Relaxed point defects in InAlP2 (P-4m2)

Each is one defect in a periodic cell, named by the atoms that it adds and removes. Nearby atoms may have rearranged, and its site needn't be the most stable one. Unless it was free, the lattice is the bulk crystal's, which may come from another functional.

Ni in place of one Al atom (Al11In12NiP24, charge +2, atomic moments summing to 0.8 μB), relaxed in HSE06:
48
Lattice="-4.0164 -8.0328 -5.6932 4.0164 -8.0328 5.6932 -8.0328 4.0164 5.6932" pbc="T T T"
P -3.952 -6.017 -3.947
Al -6.077 -6.018 -2.78
P -2.039 -7.941 -1.715
P -2.023 -4.119 -1.721
P -6.042 -8.058 -1.563
P -2.009 -12.057 -1.523
P -6.046 -3.992 -1.522
In -8.026 -8.053 0.023
In -4.027 -8.016 -0.04
In -4.013 -4.062 -0.03
In -12.02 -4.013 0.014
In -8.049 -4.009 0.062
P -4.005 -10.022 1.519
P -0.032 -10.026 1.536
P -4.013 -6.043 1.53
P -0.014 -6.039 1.546
P -4.005 -2.039 1.501
P -0.035 -2.037 1.523
P -8.01 -6.035 1.57
P -8.1 -2.005 1.755
Al -10.048 -6.068 2.776
Ni -10.041 -2.017 2.801
Al -2.032 -2.038 2.847
Al -6.001 -10.03 2.851
Al -2.033 -10.03 2.858
Al -6.002 -6.045 2.864
Al -2.029 -6.047 2.859
Al -5.96 -2.026 2.883
P -2.013 -4.037 4.138
P -6.007 -0.008 4.146
P -6.003 -12.027 4.174
P -2.027 -8.051 4.175
P -6.015 -8.049 4.183
P 2.017 -8.036 4.172
P -6.013 -4.038 4.152
In -8.05 -3.989 5.627
In -8.046 -0.049 5.63
In -8.017 -8.038 5.709
In -4.029 -8.032 5.74
In -0.008 -8.031 5.7
In -3.999 -4.014 5.702
In -0.017 -4.014 5.697
P 0.009 -6.019 7.235
P -3.983 -6.02 7.268
P -4.005 -2.018 7.268
Al -6.02 -5.993 8.473
Al -6.023 -2.017 8.523
Al -1.975 -6.018 8.571

Ni in place of one Al atom (Al11In12NiP24, charge +1, atomic moments summing to 1.6 μB), relaxed in HSE06:
48
Lattice="-4.0164 -8.0328 -5.6932 4.0164 -8.0328 5.6932 -8.0328 4.0164 5.6932" pbc="T T T"
Al -6.019 -6.023 -2.831
Ni -2.006 -5.998 -2.84
P -6.03 -8.042 -1.56
P -2.025 -7.961 -1.622
P -2.019 -4.061 -1.581
P -2.007 -12.036 -1.544
P -6.027 -4.01 -1.546
In -4.017 -8.014 -0.024
In -8.037 -3.995 0.01
In -4.02 -4.02 0.001
P -4.01 -10.028 1.53
P -8.02 -6.023 1.544
P -4.016 -6.029 1.541
P -4.031 -2.012 1.544
P -0.018 -2.001 1.539
P 0.076 -14.062 1.645
P -0.014 -10.04 1.551
P -0.006 -6.029 1.551
P -8.108 -2.026 1.641
Al -6.017 -10.042 2.84
Al -10.037 -6.013 2.792
Al -6.017 -6.033 2.846
Al -2.025 -2.018 2.845
Al -2.026 -10.038 2.857
Al -2.021 -6.04 2.855
Al -6.035 -2.009 2.854
P -6.02 -12.037 4.148
P -6.022 -4.028 4.142
P -2.007 -4.026 4.133
P -6.025 0 4.143
P -6.015 -8.045 4.154
P -2.016 -8.044 4.158
P 2.006 -8.028 4.152
In -8.045 -3.997 5.648
In -8.024 -12.025 5.691
In -8.015 -8.038 5.686
In -4.022 -8.045 5.718
In -0.007 -8.03 5.703
In -4.008 -4.024 5.689
In -0.006 -4.013 5.693
In -8.04 -0.009 5.672
In -4.016 -0.01 5.689
P 0.014 -6.017 7.241
P -4.012 -2.012 7.245
P -4.002 -6.027 7.26
Al -6.016 -6.024 8.526
Al -6.02 -2.011 8.523
Al -1.987 -6.021 8.556

Ni in place of one Al atom (Al11In12NiP24, atomic moments summing to 2.2 μB), loosely relaxed in HSE06:
48
Lattice="-4.0164 -8.0328 -5.6932 4.0164 -8.0328 5.6932 -8.0328 4.0164 5.6932" pbc="T T T"
Al -6.005 -6.02 -2.845
Ni -2.011 -6.026 -2.83
P -6.027 -8.034 -1.555
P -2.017 -7.979 -1.616
P -2.014 -4.07 -1.617
P -2.004 -12.048 -1.543
P -6.028 -4.014 -1.542
In 0.008 -16.04 0.018
In 0.006 -12.063 0.016
In -4.016 -12.043 0.001
In -4.005 -8.027 -0.022
In -0.022 -8.027 -0.027
In -8.034 -3.992 0.027
In -4 -4.021 -0.019
In -0.022 -4.022 -0.026
P -4.012 -10.03 1.542
P -0.007 -10.034 1.542
P -8.03 -6.023 1.546
P -4.019 -6.026 1.536
P -0.008 -6.027 1.539
P -4.027 -2.016 1.539
P -0.013 -2.01 1.535
P 0.077 -14.048 1.617
P -8.114 -2.006 1.619
Al -10.045 -6.021 2.831
Al -6.023 -6.028 2.85
Al -2.017 -6.029 2.845
Al -6.046 -2.013 2.843
Al -2.017 -2.01 2.843
Al -6.018 -10.036 2.854
Al -2.009 -10.041 2.852
P -6.027 -4.018 4.144
P -2.009 -4.018 4.141
P -6.026 -0.004 4.143
P -6.018 -12.045 4.156
P -6.021 -8.032 4.156
P -2.014 -8.036 4.152
P 2.012 -8.03 4.153
In -4.019 -8.051 5.721
In -0.001 -8.031 5.697
In -4.015 -4.018 5.694
In -4.016 -0.001 5.694
P -4.005 -6.024 7.246
P 0.012 -6.018 7.239
P -4.012 -2.009 7.243
Al -6.02 -6.026 8.53
Al -6.028 -2.008 8.529
Al -1.995 -6.022 8.55

Ni in place of one Al atom (Al11In12NiP24, charge -1, atomic moments summing to 1.7 μB), relaxed in HSE06:
48
Lattice="-4.0164 -8.0328 -5.6932 4.0164 -8.0328 5.6932 -8.0328 4.0164 5.6932" pbc="T T T"
In -4.041 -7.998 -5.657
Al -6.073 -6.025 -2.857
Al -2.004 -10.013 -2.823
P -2.011 -12.048 -1.552
P -2.006 -7.971 -1.612
P -2.009 -4.079 -1.614
P -6.033 -8.033 -1.545
P -6.039 -4.02 -1.548
In -0.021 -12.076 0.034
In -4.017 -12.039 0.003
In -8.028 -8.026 0.019
In -3.975 -8.031 -0.045
In -0.038 -8.037 -0.041
In -8.012 -3.977 0.046
In -3.979 -4.017 -0.048
In -0.043 -4.011 -0.041
P -4.024 -10.025 1.547
P -0.007 -10.03 1.541
P -4.02 -6.025 1.526
P -0.003 -6.023 1.523
P -3.975 -2.019 1.535
P 0.018 -2.016 1.537
P -0.06 -14.053 1.599
P -8.022 -6.02 1.564
P -7.978 -2.005 1.616
Ni -10.045 -2.008 2.717
Al -2.011 -10.045 2.846
Al -2.01 -6.025 2.826
Al 1.994 -6.024 2.839
Al -5.971 -2.009 2.839
Al -1.981 -2.005 2.842
Al 1.992 -10.068 2.871
Al -6.021 -10.039 2.874
Al -6.009 -6.031 2.861
P -2.016 -8.028 4.138
P 2.001 -8.031 4.14
P -2.008 -4.02 4.141
P -6.026 -12.04 4.186
P -6.021 -8.036 4.181
P -6.01 -4.017 4.152
P -6.013 -0.003 4.157
In -3.997 -8.068 5.737
In -0.006 -8.035 5.692
In -4.011 -4.025 5.707
P -0.05 -6.02 7.237
P -4.028 -6.025 7.256
P -4.012 -2.01 7.254
Al -2.03 -6.017 8.569

Ni in place of one Al atom (Al11In12NiP24, charge -2, atomic moments summing to 0.9 μB), relaxed in HSE06:
48
Lattice="-4.0164 -8.0328 -5.6932 4.0164 -8.0328 5.6932 -8.0328 4.0164 5.6932" pbc="T T T"
In -4.035 -7.968 -5.623
Al -6.016 -6.018 -2.885
Al -2.003 -10.035 -2.804
P -2.005 -12.065 -1.55
P -6.027 -8.033 -1.558
P -2.005 -8.017 -1.626
P -6.048 -4.019 -1.551
P -2.012 -4.035 -1.632
In -0.053 -8.05 -0.06
In -3.957 -8.037 -0.061
In -3.966 -4.002 -0.07
In -0.062 -3.994 -0.064
In -8.023 -8.023 0
In -0.018 -12.102 0.063
In -8.012 -3.967 0.066
P -4.034 -10.034 1.539
P -0.002 -10.025 1.543
P -4.003 -6.02 1.516
P -0.007 -6.019 1.503
P -3.998 -2.009 1.531
P 0.022 -2.02 1.541
P 0.023 -14.049 1.631
P -8.02 -6.035 1.566
P -8.054 -2.011 1.624
Al -2.012 -10.05 2.838
Al -2.001 -6.031 2.825
Al 1.983 -6.025 2.838
Ni -10.035 -2.011 2.849
Al -6.026 -2.009 2.798
Al -1.989 -1.998 2.823
Al -6.028 -10.042 2.872
Al 1.991 -10.044 2.892
Al -5.999 -6.041 2.85
P -2.026 -8.034 4.14
P 2.014 -8.013 4.147
P -6.01 -4.018 4.133
P -2.007 -4.013 4.13
P -6.016 -0.007 4.145
P -6.03 -12.036 4.19
P -6.024 -8.039 4.18
In -0.004 -8.021 5.687
In -4.015 -4.027 5.694
In 0.001 -4.025 5.694
In -4.005 -8.086 5.762
P -4.021 -2.008 7.243
P -4.03 -6.014 7.258
P -0.037 -6.023 7.258
Al -2.032 -6.01 8.574

Ni in place of one Al atom (Al11In12NiP24, charge -3), relaxed in HSE06:
48
Lattice="-4.0164 -8.0328 -5.6932 4.0164 -8.0328 5.6932 -8.0328 4.0164 5.6932" pbc="T T T"
Al -5.958 -6.008 -2.932
Al -2.009 -9.968 -2.787
P -1.997 -7.891 -1.688
P -2.002 -4.134 -1.689
P -2.009 -12.044 -1.571
P -6.009 -7.999 -1.554
P -6.012 -4.03 -1.566
In -0.102 -8.058 -0.065
In -3.905 -8.033 -0.079
In -3.914 -3.978 -0.087
In -0.104 -3.956 -0.07
In -4.007 -12.032 -0.007
In -8.029 -8 -0.015
In -7.991 -3.907 0.049
In -0.026 -15.955 0.068
In -0.027 -12.129 0.063
P 0.017 -10.04 1.539
P -8.037 -5.997 1.544
P -4.021 -6.009 1.503
P -0.011 -6.004 1.488
P -4.008 -1.998 1.549
P 0.022 -1.978 1.543
P -4.024 -10.022 1.553
P 0.135 -14.042 1.66
P -8.164 -2.006 1.666
Al -1.986 -10.056 2.836
Al -6.019 -6.021 2.839
Al -2.009 -6.018 2.799
Al 1.975 -6.014 2.819
Ni -10.04 -1.995 2.836
Al -6.082 -1.993 2.769
Al -1.986 -1.97 2.832
Al 1.996 -10.088 2.912
Al -6.022 -10.038 2.877
P -2.014 -8.02 4.113
P 2.007 -8.012 4.127
P -6.042 -3.998 4.128
P -2.012 -4.005 4.128
P -6.039 0.002 4.142
P -6.029 -12.043 4.178
P -6.027 -8.023 4.168
In -0.002 -8.027 5.679
In -4.037 -4.027 5.684
In -3.997 -8.132 5.752
P -4.039 -6.032 7.235
P -0.023 -6.011 7.237
P -4.014 -1.998 7.232
Al -2.034 -6.01 8.551

Ni in place of one Al atom (Al11In12NiP24, charge +3), relaxed in HSE06:
48
Lattice="-4.0164 -8.0328 -5.6932 4.0164 -8.0328 5.6932 -8.0328 4.0164 5.6932" pbc="T T T"
P -3.91 -5.997 -3.967
Al -6.053 -5.994 -2.779
P -2.051 -7.922 -1.77
P -2.014 -4.099 -1.773
P -6.039 -8.042 -1.589
P -2.011 -12.043 -1.534
P -6.029 -3.967 -1.534
In -8.026 -8.038 0.017
In -4.041 -8.002 -0.028
In -8.054 -4.001 0.042
In -4.015 -4.04 -0.018
P -3.998 -10.011 1.506
P -0.033 -10.014 1.528
P -4.006 -6.024 1.52
P -0.025 -6.019 1.541
P -4.03 -2.014 1.495
P -0.051 -2.013 1.513
P -8.013 -6.015 1.556
P -8.146 -1.987 1.746
Al -5.998 -10.011 2.827
Al -2.032 -10.004 2.847
Al -10.059 -6.071 2.754
Al -6.004 -6.034 2.846
Ni -10.043 -1.997 2.83
Al -2.046 -2.029 2.838
Al -2.032 -6.032 2.86
Al -5.976 -2.017 2.898
P -5.994 -12.009 4.148
P -6.036 -4.033 4.138
P -2.022 -4.021 4.128
P -6.013 0.017 4.119
P -6.016 -8.034 4.16
P -2.025 -8.036 4.174
P 2.024 -8.012 4.162
In -8.054 -3.97 5.636
In -8.035 -0.03 5.636
In -7.988 -12.039 5.682
In -8.011 -8.01 5.683
In -4.039 -8.002 5.717
In -0.001 -8.012 5.688
In -4.006 -3.996 5.69
In -0.02 -3.996 5.682
P 0.041 -6.001 7.216
P -3.969 -6.005 7.257
P -4.008 -2.003 7.253
Al -6.012 -5.951 8.449
Al -1.95 -5.994 8.546
Al -6.025 -1.996 8.506
